Relaxed point defects in HfO2 (Pca21)

Each is one defect in a periodic cell, named by the atoms that it adds and removes. Nearby atoms may have rearranged, and its site needn't be the most stable one. Unless it was free, the lattice is the bulk crystal's, which may come from another functional.

Cr in place of one Hf atom (CrHf31O64, charge -2, atomic moments summing to 3.5 μB), loosely relaxed in r2SCAN:
96
Lattice="10.4936 0 0 5.2468 -10.0611 0 5.2468 0 -10.1195" pbc="T T T"
Hf 18.569 -6.233 -10.113
Hf 15.919 -3.872 -10.108
Cr 10.727 -8.749 -9.984
O 14.52 -9.878 -8.874
O 19.736 -9.843 -8.897
O 9.273 -4.817 -8.851
O 6.648 -0.156 -8.865
O 11.881 -0.198 -8.881
O 11.903 -5.222 -8.847
O 17.146 -5.228 -8.842
O 14.526 -4.839 -8.846
O 16.447 -7.895 -8.307
O 8.571 -7.172 -8.272
O 13.827 -7.209 -8.314
O 11.202 -2.86 -8.313
O 5.95 -2.844 -8.309
O 8.566 -2.164 -8.292
O 13.826 -2.168 -8.3
O 11.226 -7.86 -7.961
Hf 5.078 -1.107 -7.656
Hf 12.928 -8.884 -7.577
Hf 18.215 -8.902 -7.638
Hf 15.57 -6.204 -7.591
Hf 7.689 -3.852 -7.589
Hf 12.951 -3.855 -7.582
Hf 10.314 -1.171 -7.612
Hf 10.308 -6.185 -7.536
O 11.726 -0.192 -6.37
O 9.102 -9.852 -6.347
O 14.35 -9.879 -6.347
O 6.44 -5.212 -6.317
O 11.706 -5.207 -6.299
O 9.06 -4.832 -6.302
O 14.324 -4.838 -6.318
O 6.472 -0.209 -6.324
O 7.183 -7.889 -5.801
O 15.049 -7.197 -5.787
O 7.169 -2.862 -5.772
O 12.417 -2.853 -5.774
O 4.551 -2.162 -5.794
O 9.804 -2.172 -5.794
O 9.8 -7.162 -5.689
O 12.483 -7.941 -5.644
Hf 10.683 -8.876 -5.068
Hf 15.929 -8.899 -5.091
Hf 8.056 -1.174 -5.063
Hf 13.31 -1.163 -5.078
Hf 8.032 -6.216 -5.027
Hf 13.306 -6.206 -5.03
Hf 5.416 -3.843 -5.048
Hf 10.668 -3.844 -5.027
O 11.906 -0.167 -3.859
O 9.29 -9.882 -3.813
O 14.546 -9.867 -3.838
O 6.681 -5.199 -3.785
O 11.923 -5.217 -3.781
O 9.303 -4.855 -3.781
O 14.552 -4.86 -3.782
O 6.665 -0.202 -3.796
O 5.951 -7.88 -3.292
O 3.328 -2.182 -3.268
O 8.59 -2.209 -3.3
O 11.175 -7.908 -3.224
O 8.556 -7.207 -3.216
O 13.817 -7.197 -3.224
O 11.201 -2.861 -3.231
O 5.948 -2.848 -3.245
Hf 7.646 -8.91 -2.493
Hf 12.952 -8.904 -2.53
Hf 5.07 -6.252 -2.468
Hf 10.312 -6.222 -2.518
Hf 12.944 -3.854 -2.507
Hf 7.704 -3.849 -2.523
Hf 5.068 -1.161 -2.531
Hf 10.328 -1.14 -2.495
O 14.204 -10.028 -1.39
O 1.352 -0.363 -1.371
O 9.101 -9.842 -1.271
O 6.448 -5.203 -1.256
O 11.697 -5.238 -1.263
O 9.062 -4.854 -1.261
O 3.83 -4.832 -1.26
O 6.41 -0.183 -1.272
O 7.147 -7.879 -0.734
O 12.407 -7.908 -0.707
O 4.515 -7.185 -0.712
O 9.788 -7.191 -0.702
O 1.941 -2.916 -0.672
O 7.154 -2.848 -0.727
O 4.523 -2.169 -0.727
O 9.793 -2.209 -0.717
Hf 10.65 -8.891 -0.011
Hf 8.02 -6.225 0
Hf 5.406 -3.853 0.001
Hf 8.052 -1.154 -0.009
Hf 2.756 -1.142 -0.023

Cr in place of one Hf atom (CrHf31O64, charge -4, atomic moments summing to 3.4 μB), loosely relaxed in r2SCAN:
96
Lattice="10.4936 0 0 5.2468 -10.0611 0 5.2468 0 -10.1195" pbc="T T T"
Hf 18.56 -6.23 -10.116
Hf 15.89 -3.881 -10.098
Hf 10.607 -3.803 -10.105
Hf 13.315 -1.131 -10.107
Hf 13.24 -6.363 -9.988
Cr 11.231 -8.302 -9.894
O 14.52 -9.917 -8.896
O 11.844 -0.221 -8.899
O 19.669 -9.923 -8.835
O 11.873 -5.249 -8.815
O 17.143 -5.24 -8.84
O 14.517 -4.866 -8.838
O 9.264 -4.837 -8.842
O 6.643 -0.396 -8.755
O 16.429 -7.92 -8.304
O 8.542 -7.168 -8.266
O 5.92 -2.921 -8.271
O 11.211 -2.881 -8.282
O 8.6 -2.223 -8.324
O 13.832 -2.234 -8.298
O 13.845 -7.13 -8.113
O 11.067 -7.998 -7.869
Hf 12.886 -8.887 -7.675
Hf 18.232 -8.933 -7.663
Hf 15.594 -6.206 -7.565
Hf 7.682 -3.853 -7.59
Hf 12.957 -3.896 -7.578
Hf 10.299 -1.193 -7.624
Hf 5.073 -1.132 -7.637
Hf 10.299 -6.198 -7.537
O 14.351 -9.898 -6.389
O 11.754 -0.236 -6.402
O 9.109 -9.863 -6.328
O 6.461 -5.224 -6.288
O 11.711 -5.228 -6.284
O 9.075 -4.837 -6.31
O 14.346 -4.83 -6.288
O 6.471 -0.213 -6.285
O 7.201 -7.914 -5.837
O 15.077 -7.195 -5.765
O 7.183 -2.866 -5.774
O 12.43 -2.88 -5.761
O 4.56 -2.184 -5.762
O 9.809 -2.183 -5.788
O 9.806 -7.151 -5.704
O 12.482 -7.921 -5.635
Hf 15.92 -8.93 -5.167
Hf 10.703 -8.862 -5.083
Hf 8.052 -1.164 -5.069
Hf 13.323 -1.186 -5.09
Hf 8.042 -6.227 -5.046
Hf 13.35 -6.224 -4.999
Hf 5.431 -3.865 -5.011
Hf 10.679 -3.852 -5.022
O 14.552 -9.879 -3.861
O 11.896 -0.212 -3.891
O 9.301 -9.898 -3.835
O 6.744 -5.197 -3.757
O 11.948 -5.215 -3.766
O 9.327 -4.862 -3.785
O 6.677 -0.19 -3.785
O 14.605 -4.882 -3.747
O 5.932 -7.91 -3.463
O 8.631 -7.251 -3.337
O 5.954 -2.822 -3.251
O 3.321 -2.185 -3.259
O 8.586 -2.204 -3.291
O 11.186 -7.894 -3.212
O 13.849 -7.21 -3.197
O 11.194 -2.858 -3.227
Hf 7.638 -8.901 -2.618
Hf 12.949 -8.892 -2.526
Hf 10.285 -6.217 -2.505
Hf 12.954 -3.859 -2.489
Hf 7.702 -3.843 -2.466
Hf 5.066 -1.152 -2.538
Hf 10.321 -1.128 -2.488
Hf 5.189 -6.344 -2.39
O 14.182 -10.037 -1.406
O 1.303 -0.224 -1.361
O 9.057 -9.793 -1.305
O 7.008 -7.478 -1.312
O 11.677 -5.235 -1.251
O 9.053 -4.864 -1.26
O 6.383 -0.167 -1.278
O 6.36 -5.043 -1.249
O 3.788 -4.805 -1.227
O 12.387 -7.908 -0.701
O 4.481 -7.169 -0.696
O 9.751 -7.211 -0.676
O 1.897 -2.868 -0.69
O 7.139 -2.797 -0.7
O 9.79 -2.207 -0.717
O 4.499 -2.13 -0.74
Hf 10.631 -8.909 -0.015
Hf 2.702 -1.076 -0.033

Cr in place of one Hf atom (CrHf31O64, charge -3, atomic moments summing to 4.2 μB), loosely relaxed in r2SCAN:
96
Lattice="10.4936 0 0 5.2468 -10.0611 0 5.2468 0 -10.1195" pbc="T T T"
Hf 15.921 -3.87 -10.102
Hf 13.297 -1.147 -10.117
Cr 10.716 -8.719 -9.993
O 14.504 -9.877 -8.875
O 19.7 -9.872 -8.869
O 9.264 -4.821 -8.859
O 11.852 -0.222 -8.875
O 11.887 -5.236 -8.848
O 17.134 -5.24 -8.841
O 14.519 -4.842 -8.847
O 6.661 -0.217 -8.821
O 16.439 -7.91 -8.305
O 8.57 -7.179 -8.286
O 13.818 -7.213 -8.317
O 5.944 -2.861 -8.297
O 11.198 -2.873 -8.303
O 8.574 -2.181 -8.288
O 13.829 -2.193 -8.3
O 11.208 -7.891 -7.943
Hf 12.919 -8.898 -7.578
Hf 18.21 -8.907 -7.639
Hf 15.571 -6.21 -7.595
Hf 7.685 -3.862 -7.592
Hf 12.944 -3.863 -7.585
Hf 10.306 -1.176 -7.614
Hf 5.075 -1.113 -7.646
Hf 10.302 -6.198 -7.546
O 11.729 -0.205 -6.365
O 9.105 -9.85 -6.333
O 14.349 -9.885 -6.346
O 6.444 -5.224 -6.312
O 11.709 -5.221 -6.299
O 9.065 -4.838 -6.308
O 14.329 -4.838 -6.325
O 6.471 -0.221 -6.302
O 7.185 -7.893 -5.801
O 15.048 -7.201 -5.795
O 7.173 -2.867 -5.769
O 12.422 -2.86 -5.769
O 4.549 -2.166 -5.788
O 9.805 -2.176 -5.785
O 9.798 -7.161 -5.693
O 12.484 -7.947 -5.645
Hf 10.686 -8.876 -5.066
Hf 15.934 -8.899 -5.093
Hf 5.421 -3.847 -5.051
Hf 8.056 -1.173 -5.058
Hf 13.31 -1.16 -5.073
Hf 8.032 -6.217 -5.03
Hf 13.307 -6.207 -5.036
Hf 10.673 -3.849 -5.03
O 11.901 -0.172 -3.855
O 9.294 -9.883 -3.812
O 14.547 -9.865 -3.835
O 6.69 -5.183 -3.79
O 11.919 -5.219 -3.78
O 14.544 -4.852 -3.794
O 9.303 -4.849 -3.783
O 6.671 -0.197 -3.786
O 5.957 -7.868 -3.314
O 3.325 -2.173 -3.26
O 8.588 -2.201 -3.29
O 11.178 -7.905 -3.226
O 8.571 -7.204 -3.234
O 13.817 -7.198 -3.248
O 11.197 -2.855 -3.233
O 5.946 -2.842 -3.245
Hf 7.65 -8.896 -2.499
Hf 12.955 -8.895 -2.524
Hf 5.064 -6.241 -2.477
Hf 10.318 -6.219 -2.517
Hf 7.703 -3.845 -2.517
Hf 12.941 -3.846 -2.51
Hf 5.071 -1.153 -2.524
Hf 10.331 -1.132 -2.485
O 14.21 -10.019 -1.383
O 1.358 -0.353 -1.363
O 9.107 -9.832 -1.273
O 6.453 -5.197 -1.261
O 11.703 -5.227 -1.267
O 3.84 -4.78 -1.264
O 9.073 -4.841 -1.263
O 6.421 -0.187 -1.267
O 7.187 -7.838 -0.794
O 4.494 -7.149 -0.759
O 12.41 -7.907 -0.711
O 9.811 -7.176 -0.693
O 1.935 -2.905 -0.673
O 7.155 -2.846 -0.721
O 4.53 -2.151 -0.715
O 9.796 -2.204 -0.711
Hf 10.656 -8.892 -0.006
Hf 8.024 -6.22 -0.004
Hf 13.328 -6.22 -0.012
Hf 5.407 -3.848 -0.003
Hf 2.754 -1.134 -0.017

Cr in place of one Hf atom (CrHf31O64, charge +1, atomic moments summing to 0.9 μB), loosely relaxed in r2SCAN:
96
Lattice="10.4936 0 0 5.2468 -10.0611 0 5.2468 0 -10.1195" pbc="T T T"
Hf 15.902 -8.879 -10.099
Hf 13.319 -6.162 -10.07
Hf 10.677 -3.878 -10.11
Hf 15.898 -3.839 -10.112
Hf 8.036 -1.196 -10.079
Cr 10.906 -8.752 -9.993
Hf 18.451 -6.208 -10.037
O 19.888 -9.83 -8.984
O 14.573 -9.882 -8.854
O 9.293 -4.836 -8.852
O 6.702 -0.122 -8.86
O 11.922 -5.209 -8.824
O 17.16 -5.192 -8.834
O 14.544 -4.839 -8.844
O 11.952 -0.157 -8.842
O 11.22 -7.895 -8.35
O 16.481 -7.846 -8.331
O 8.591 -7.169 -8.281
O 13.851 -7.197 -8.288
O 5.985 -2.813 -8.336
O 11.222 -2.836 -8.347
O 8.596 -2.156 -8.303
O 13.848 -2.145 -8.304
Hf 12.998 -8.885 -7.566
Hf 18.229 -8.868 -7.598
Hf 10.324 -6.169 -7.554
Hf 15.578 -6.199 -7.55
Hf 7.707 -3.829 -7.563
Hf 12.954 -3.819 -7.562
Hf 10.364 -1.167 -7.577
Hf 5.089 -1.113 -7.648
O 9.101 -9.857 -6.367
O 14.356 -9.862 -6.336
O 6.453 -5.193 -6.316
O 11.695 -5.193 -6.299
O 9.081 -4.846 -6.324
O 14.316 -4.839 -6.317
O 6.478 -0.177 -6.344
O 11.726 -0.179 -6.304
O 7.17 -7.88 -5.788
O 12.406 -7.869 -5.801
O 9.79 -7.205 -5.781
O 15.043 -7.195 -5.752
O 7.164 -2.846 -5.782
O 12.403 -2.835 -5.784
O 9.791 -2.175 -5.808
O 4.539 -2.146 -5.804
Hf 10.667 -8.897 -5.062
Hf 8.047 -6.212 -5.054
Hf 5.41 -3.807 -5.072
Hf 8.055 -1.161 -5.067
Hf 13.298 -1.159 -5.062
Hf 15.925 -8.887 -5.045
Hf 13.278 -6.199 -5.044
Hf 10.663 -3.828 -5.018
O 9.27 -9.865 -3.801
O 14.536 -9.872 -3.836
O 6.649 -5.215 -3.794
O 11.922 -5.216 -3.771
O 9.288 -4.868 -3.794
O 14.535 -4.82 -3.804
O 6.65 -0.204 -3.805
O 11.909 -0.199 -3.736
O 11.184 -7.875 -3.277
O 3.325 -2.196 -3.28
O 8.6 -2.221 -3.316
O 5.961 -7.873 -3.233
O 8.548 -7.209 -3.224
O 13.853 -7.209 -3.227
O 5.951 -2.864 -3.247
O 11.202 -2.865 -3.222
Hf 5.104 -6.153 -2.634
Hf 7.675 -8.895 -2.507
Hf 12.919 -8.901 -2.545
Hf 10.314 -6.21 -2.522
Hf 12.936 -3.859 -2.509
Hf 7.71 -3.845 -2.538
Hf 5.045 -1.187 -2.526
Hf 10.268 -1.146 -2.486
O 8.847 -0.026 -1.427
O 8.979 -9.933 -1.261
O 3.833 -5.054 -1.253
O 9.062 -4.845 -1.258
O 6.433 -5.322 -1.237
O 11.674 -5.215 -1.236
O 6.326 -0.165 -1.249
O 1.034 -0.022 -1.165
O 4.498 -2.255 -0.753
O 12.439 -7.877 -0.731
O 9.754 -7.228 -0.735
O 7.15 -2.883 -0.748
O 1.908 -2.841 -0.74
O 9.772 -2.205 -0.726
O 7.177 -7.946 -0.564
O 4.628 -7.64 -0.524
Hf 8.024 -1.175 -0.006

Cr in place of one Hf atom (CrHf63O128, atomic moments summing to 1.8 μB), relaxed in r2SCAN:
192
Lattice="0 10.0611 10.1195 0 10.0611 -10.1195 -10.4936 10.0611 0" pbc="T T T"
O -1.155 10.305 -8.955
O -3.822 14.898 -8.857
O -9.065 19.988 -8.853
O -6.452 15.276 -8.847
O -1.918 12.94 -8.268
O -7.17 17.956 -8.3
Hf -0.173 8.939 -7.645
Hf -2.78 11.233 -7.606
Hf -5.424 13.912 -7.575
Hf -8.05 16.268 -7.573
O -1.406 10.252 -6.361
O -4.045 14.902 -6.325
O -6.672 15.271 -6.318
O -9.282 19.937 -6.334
O -0.702 7.895 -5.792
O -3.328 12.227 -5.78
O -5.955 12.914 -5.769
O -0.704 12.91 -5.781
O -8.578 17.259 -5.769
O -3.338 17.265 -5.787
O -5.957 17.943 -5.778
O -8.592 22.311 -5.805
Hf -2.441 8.885 -5.069
Hf -5.072 11.226 -5.051
Hf -2.455 13.906 -5.052
Hf -10.335 16.282 -5.052
Hf -5.077 16.262 -5.05
Hf -7.703 18.942 -5.053
Hf -10.321 21.289 -5.06
Hf -7.704 13.911 -5.043
O -1.195 5.206 -3.774
O -3.83 9.865 -3.795
O -6.453 10.248 -3.782
O -1.211 10.239 -3.81
O -9.085 14.896 -3.779
O -3.832 14.902 -3.794
O -6.458 15.272 -3.79
O -1.207 15.26 -3.792
O -9.083 19.932 -3.797
O -3.839 19.921 -3.797
O -6.462 20.305 -3.791
O -9.079 24.964 -3.786
O -1.92 7.867 -3.261
O -1.91 17.917 -3.289
O -9.795 22.293 -3.255
O -7.178 22.974 -3.251
O -4.545 12.233 -3.246
O -7.178 12.915 -3.229
O -1.92 12.905 -3.25
O -9.791 17.261 -3.244
O -4.55 17.26 -3.248
O -7.178 17.94 -3.25
Hf -0.149 3.837 -2.523
Hf -2.79 6.185 -2.504
Hf -5.43 8.877 -2.518
Hf -0.185 8.879 -2.53
Hf -8.077 11.248 -2.482
Hf -2.806 11.229 -2.527
Hf -5.426 13.912 -2.521
Hf -0.178 13.912 -2.52
Hf -8.048 16.263 -2.52
Hf -2.799 16.267 -2.525
Hf -5.435 18.942 -2.52
Hf -8.054 21.294 -2.521
O -1.593 20.145 -1.388
O -4.061 9.874 -1.261
O -6.711 10.222 -1.254
O -1.433 10.229 -1.272
O -4.051 14.897 -1.259
O -6.669 15.276 -1.259
O -1.43 15.266 -1.262
O -9.313 19.929 -1.26
O -4.128 19.955 -1.259
O -6.707 20.3 -1.257
O -9.296 24.973 -1.255
O -1.42 5.098 -1.238
O -9.299 14.892 -1.245
O -3.325 7.188 -0.713
O -0.726 7.849 -0.739
O -5.957 7.885 -0.703
O -3.336 12.232 -0.717
O -8.583 12.251 -0.672
O -5.969 12.903 -0.721
O -0.716 12.909 -0.718
O -8.586 17.257 -0.714
O -3.346 17.272 -0.735
O -5.974 17.938 -0.716
O -0.722 17.916 -0.712
O -8.589 22.301 -0.719
O -3.331 22.288 -0.717
O -5.967 22.977 -0.724
O -8.597 27.369 -0.743
O -0.628 2.643 -0.64
Hf -2.469 3.807 0.049
Hf -5.082 6.2 0.004
Hf -7.716 8.89 0.032
Hf -2.457 8.879 0.006
Hf -5.077 11.236 0.013
Hf -7.69 13.934 0.028
Hf -2.458 13.915 0.01
Hf -10.322 16.26 0.02
Hf -5.071 16.27 0.005
Hf -7.71 18.939 0.013
Hf -2.463 18.962 -0.003
Hf -10.327 21.296 0.008
Hf -5.1 21.297 0.01
Hf -7.704 23.98 0.009
Hf -10.328 26.33 0.011
Cr -10.154 11.358 0.115
O -1.196 5.209 1.277
O -3.826 9.871 1.266
O -6.44 10.248 1.276
O -1.208 10.24 1.255
O -9.072 14.909 1.285
O -3.823 14.914 1.273
O -6.447 15.283 1.274
O -1.205 15.286 1.276
O -9.08 19.937 1.276
O -3.828 19.944 1.265
O -6.455 20.304 1.273
O -9.075 24.97 1.276
O -4.542 7.198 1.812
O -1.914 7.879 1.804
O -9.775 12.232 1.753
O -4.539 12.241 1.809
O -7.157 12.924 1.822
O -1.916 12.917 1.814
O -9.784 17.271 1.809
O -4.533 17.274 1.81
O -7.163 17.948 1.821
O -1.91 17.977 1.825
O -9.789 22.297 1.816
O -4.532 22.307 1.806
O -7.162 22.97 1.809
O -9.773 27.355 1.795
Hf -2.797 6.204 2.54
Hf -5.41 8.879 2.541
Hf -0.174 8.889 2.537
Hf -8.013 11.234 2.544
Hf -2.797 11.235 2.536
Hf -5.412 13.925 2.546
Hf -0.175 13.916 2.545
Hf -2.79 16.282 2.543
Hf -5.417 18.949 2.543
Hf -8.043 21.295 2.543
Hf -0.172 3.869 2.553
Hf -8.043 16.276 2.555
O -1.42 5.209 3.798
O -4.042 9.878 3.794
O -6.662 10.244 3.801
O -1.416 10.245 3.779
O -9.294 14.918 3.81
O -4.04 14.908 3.805
O -6.665 15.278 3.802
O -1.424 15.274 3.809
O -9.285 19.929 3.817
O -4.032 19.933 3.792
O -6.661 20.308 3.802
O -9.298 24.971 3.804
O -0.712 7.879 4.321
O -3.33 12.234 4.348
O -5.961 12.912 4.341
O -0.709 12.91 4.348
O -3.333 17.267 4.344
O -8.575 22.297 4.337
O -8.576 17.272 4.356
O -5.953 17.949 4.351
Hf -2.445 8.884 5.063
Hf -5.078 11.234 5.071
Hf -7.702 13.921 5.07
Hf -2.448 13.91 5.083
Hf -10.328 16.282 5.09
Hf -5.071 16.269 5.078
Hf -7.697 18.956 5.087
Hf -10.321 21.291 5.069
O -1.204 10.245 6.292
O -3.822 14.905 6.334
O -6.454 15.273 6.327
O -9.075 19.921 6.386
O -9.78 22.304 6.848
O -4.559 12.243 6.86
O -1.906 12.908 6.905
O -9.799 17.27 6.883
O -4.536 17.254 6.891
O -7.157 17.936 6.87
Hf -0.213 8.914 7.642
Hf -2.816 11.217 7.59
Hf -5.428 13.917 7.597
Hf -8.06 16.273 7.596
O -4.056 14.898 8.861
O -6.68 15.282 8.861
O -9.421 20.08 8.947

Cr in place of one Hf atom (CrHf63O128, charge -1, atomic moments summing to 2.7 μB), loosely relaxed in r2SCAN:
192
Lattice="0 10.0611 10.1195 0 10.0611 -10.1195 -10.4936 10.0611 0" pbc="T T T"
O -1.174 10.289 -8.92
O -3.828 14.899 -8.857
O -6.452 15.279 -8.851
O -9.072 19.989 -8.857
O -1.926 12.943 -8.261
O -7.179 17.962 -8.298
Hf -0.176 8.929 -7.63
Hf -2.776 11.23 -7.608
Hf -5.418 13.915 -7.582
Hf -8.048 16.274 -7.574
O -1.406 10.252 -6.346
O -4.046 14.902 -6.323
O -6.67 15.271 -6.32
O -9.282 19.932 -6.329
O -0.702 7.889 -5.78
O -3.322 12.226 -5.773
O -5.949 12.913 -5.767
O -0.699 12.925 -5.752
O -8.578 17.258 -5.766
O -3.341 17.266 -5.788
O -5.959 17.942 -5.78
O -8.568 22.294 -5.755
Hf -2.438 8.884 -5.065
Hf -5.069 11.227 -5.053
Hf -5.076 16.263 -5.051
Hf -7.703 18.942 -5.054
Hf -10.317 21.295 -5.059
Hf -7.703 13.911 -5.038
Hf -2.453 13.909 -5.048
Hf -10.331 16.264 -5.037
O -1.2 5.196 -3.77
O -3.824 9.868 -3.795
O -6.447 10.239 -3.79
O -1.207 10.243 -3.805
O -9.068 14.905 -3.786
O -3.828 14.904 -3.793
O -6.449 15.27 -3.79
O -1.2 15.262 -3.787
O -9.082 19.932 -3.796
O -3.834 19.923 -3.794
O -6.46 20.306 -3.791
O -9.076 24.966 -3.782
O -1.917 7.875 -3.254
O -7.176 17.94 -3.251
O -1.909 17.91 -3.297
O -4.542 12.231 -3.246
O -7.174 12.911 -3.224
O -1.923 12.91 -3.239
O -9.792 17.264 -3.24
O -4.549 17.262 -3.247
O -9.797 22.288 -3.241
O -7.176 22.978 -3.241
Hf -0.176 3.792 -2.461
Hf -2.789 6.185 -2.514
Hf -5.421 8.878 -2.521
Hf -0.178 8.882 -2.527
Hf -8.086 11.223 -2.481
Hf -2.801 11.23 -2.526
Hf -5.428 13.908 -2.518
Hf -0.177 13.911 -2.519
Hf -8.048 16.255 -2.522
Hf -2.794 16.268 -2.525
Hf -5.434 18.942 -2.522
Hf -8.051 21.294 -2.523
O -1.564 20.152 -1.38
O -4.046 9.873 -1.264
O -6.66 10.245 -1.26
O -1.425 10.238 -1.271
O -9.285 14.901 -1.251
O -4.048 14.896 -1.258
O -6.667 15.274 -1.261
O -1.426 15.265 -1.261
O -9.305 19.933 -1.264
O -4.12 19.948 -1.258
O -6.7 20.3 -1.259
O -9.293 24.962 -1.256
O -1.418 5.184 -1.242
O -0.682 2.789 -0.673
O -3.33 7.202 -0.72
O -5.959 7.885 -0.715
O -0.715 7.874 -0.723
O -8.578 12.227 -0.665
O -3.332 12.231 -0.717
O -5.956 12.914 -0.709
O -0.712 12.912 -0.713
O -8.586 17.263 -0.718
O -3.341 17.27 -0.732
O -5.969 17.937 -0.716
O -0.712 17.913 -0.712
O -8.583 22.298 -0.716
O -3.342 22.282 -0.712
O -5.964 22.977 -0.721
O -8.571 27.322 -0.711
Hf -2.41 3.797 0.023
Hf -5.072 6.197 0.001
Hf -7.724 8.906 -0.002
Hf -2.455 8.882 0.005
Hf -5.077 11.233 0.009
Hf -7.701 13.917 0.018
Hf -2.455 13.914 0.009
Hf -10.322 16.258 0.012
Hf -5.073 16.264 0.003
Hf -7.707 18.939 0.008
Hf -2.448 18.964 -0.002
Hf -10.324 21.296 0.005
Hf -5.092 21.298 0.009
Hf -7.702 23.982 0.009
Hf -10.32 26.329 0.014
Cr -10.138 11.325 0.202
O -1.199 5.224 1.28
O -3.83 9.874 1.264
O -1.208 10.245 1.255
O -6.45 10.252 1.27
O -9.072 14.911 1.279
O -3.823 14.912 1.27
O -6.447 15.283 1.273
O -1.205 15.282 1.276
O -9.079 19.938 1.264
O -3.831 19.937 1.264
O -6.455 20.302 1.27
O -9.074 24.967 1.279
O -4.544 7.203 1.808
O -1.92 7.883 1.805
O -4.54 12.241 1.813
O -7.158 12.928 1.827
O -1.918 12.916 1.814
O -9.783 17.272 1.81
O -4.533 17.27 1.811
O -7.163 17.947 1.819
O -1.911 17.966 1.829
O -9.788 22.296 1.812
O -4.538 22.295 1.817
O -7.159 22.971 1.807
O -9.78 27.348 1.804
O -9.781 12.257 1.88
Hf -2.799 6.196 2.53
Hf -5.424 8.883 2.533
Hf -0.177 8.887 2.53
Hf -8.029 11.245 2.549
Hf -2.8 11.234 2.537
Hf -5.414 13.924 2.542
Hf -0.172 13.915 2.543
Hf -8.044 16.272 2.548
Hf -2.789 16.275 2.543
Hf -5.414 18.948 2.539
Hf -8.043 21.296 2.536
Hf -0.176 3.875 2.557
O -1.428 5.22 3.809
O -4.046 9.877 3.792
O -6.661 10.245 3.802
O -1.418 10.242 3.777
O -9.29 14.916 3.814
O -4.04 14.908 3.8
O -6.663 15.28 3.801
O -1.421 15.275 3.809
O -9.285 19.932 3.791
O -4.03 19.93 3.791
O -6.658 20.31 3.795
O -9.299 24.969 3.804
O -0.705 7.882 4.322
O -3.331 12.233 4.345
O -5.955 12.916 4.343
O -0.709 12.909 4.339
O -3.329 17.266 4.345
O -5.948 17.946 4.344
O -8.573 22.299 4.33
O -8.574 17.271 4.354
Hf -2.444 8.88 5.064
Hf -5.076 11.233 5.07
Hf -7.696 13.923 5.078
Hf -2.443 13.91 5.081
Hf -10.327 16.282 5.09
Hf -5.07 16.266 5.072
Hf -7.692 18.957 5.074
Hf -10.319 21.287 5.061
O -1.2 10.244 6.291
O -3.826 14.903 6.326
O -6.449 15.275 6.328
O -9.074 19.938 6.322
O -4.56 12.235 6.864
O -1.923 12.904 6.883
O -9.79 17.268 6.886
O -4.536 17.257 6.878
O -7.161 17.941 6.871
O -9.782 22.294 6.853
Hf -0.184 8.923 7.638
Hf -2.804 11.214 7.602
Hf -5.419 13.914 7.598
Hf -8.051 16.272 7.605
O -4.045 14.9 8.85
O -6.667 15.275 8.858
O -9.295 19.935 8.861

Cr in place of one Hf atom (CrHf31O64, charge +1, atomic moments summing to 0.9 μB), relaxed in HSE06:
96
Lattice="10.4936 0 0 5.2468 -10.0611 0 5.2468 0 -10.1195" pbc="T T T"
Hf 15.908 -8.871 -10.089
Hf 13.32 -6.167 -10.064
Hf 10.681 -3.877 -10.104
Hf 15.893 -3.83 -10.105
Hf 8.04 -1.206 -10.066
Hf 13.277 -1.178 -10.117
Cr 10.929 -8.759 -9.985
Hf 18.426 -6.191 -10.025
O 19.909 -9.848 -8.99
O 14.588 -9.892 -8.854
O 9.295 -4.845 -8.852
O 11.926 -5.203 -8.823
O 17.156 -5.178 -8.827
O 14.546 -4.846 -8.841
O 6.725 -0.126 -8.849
O 11.963 -0.144 -8.84
O 11.227 -7.893 -8.353
O 11.232 -2.832 -8.354
O 16.492 -7.832 -8.339
O 8.596 -7.172 -8.298
O 13.86 -7.203 -8.294
O 5.995 -2.805 -8.345
O 8.612 -2.167 -8.307
O 13.857 -2.153 -8.311
Hf 12.997 -8.886 -7.561
Hf 18.231 -8.861 -7.592
Hf 10.322 -6.173 -7.55
Hf 7.705 -3.823 -7.553
Hf 12.954 -3.818 -7.556
Hf 10.365 -1.17 -7.568
Hf 5.094 -1.113 -7.648
Hf 15.571 -6.197 -7.541
O 9.098 -9.862 -6.368
O 14.355 -9.869 -6.335
O 6.446 -5.182 -6.313
O 11.688 -5.185 -6.298
O 9.074 -4.856 -6.324
O 14.308 -4.847 -6.314
O 6.474 -0.168 -6.34
O 11.723 -0.169 -6.303
O 7.162 -7.871 -5.799
O 12.398 -7.863 -5.809
O 9.78 -7.212 -5.791
O 15.035 -7.2 -5.759
O 7.159 -2.837 -5.789
O 12.396 -2.827 -5.792
O 9.787 -2.18 -5.812
O 4.532 -2.147 -5.811
Hf 10.668 -8.896 -5.058
Hf 5.41 -3.797 -5.07
Hf 8.057 -1.16 -5.061
Hf 13.3 -1.161 -5.057
Hf 15.926 -8.884 -5.039
Hf 8.049 -6.212 -5.047
Hf 13.274 -6.2 -5.04
Hf 10.665 -3.827 -5.013
O 9.274 -9.873 -3.801
O 14.541 -9.877 -3.836
O 6.652 -5.206 -3.793
O 11.925 -5.208 -3.768
O 9.29 -4.874 -3.793
O 14.537 -4.82 -3.808
O 6.654 -0.194 -3.805
O 11.913 -0.188 -3.736
O 11.188 -7.866 -3.286
O 5.957 -2.856 -3.255
O 3.329 -2.202 -3.288
O 8.604 -2.224 -3.322
O 5.965 -7.862 -3.24
O 8.551 -7.216 -3.231
O 13.861 -7.212 -3.235
O 11.208 -2.859 -3.23
Hf 5.105 -6.14 -2.648
Hf 7.668 -8.896 -2.497
Hf 12.912 -8.896 -2.543
Hf 10.306 -6.211 -2.517
Hf 12.93 -3.855 -2.504
Hf 7.708 -3.841 -2.53
Hf 5.038 -1.189 -2.52
Hf 10.266 -1.145 -2.482
O 8.826 -0.043 -1.438
O 8.965 -9.954 -1.264
O 3.823 -5.082 -1.254
O 9.052 -4.854 -1.255
O 6.313 -0.147 -1.251
O 6.423 -5.312 -1.238
O 11.66 -5.201 -1.232
O 1.016 -0.006 -1.165
O 7.143 -2.875 -0.753
O 4.494 -2.266 -0.761
O 12.442 -7.865 -0.736
O 9.751 -7.234 -0.741
O 1.901 -2.836 -0.745
O 9.764 -2.211 -0.738
O 7.184 -7.953 -0.553
O 4.657 -7.713 -0.514
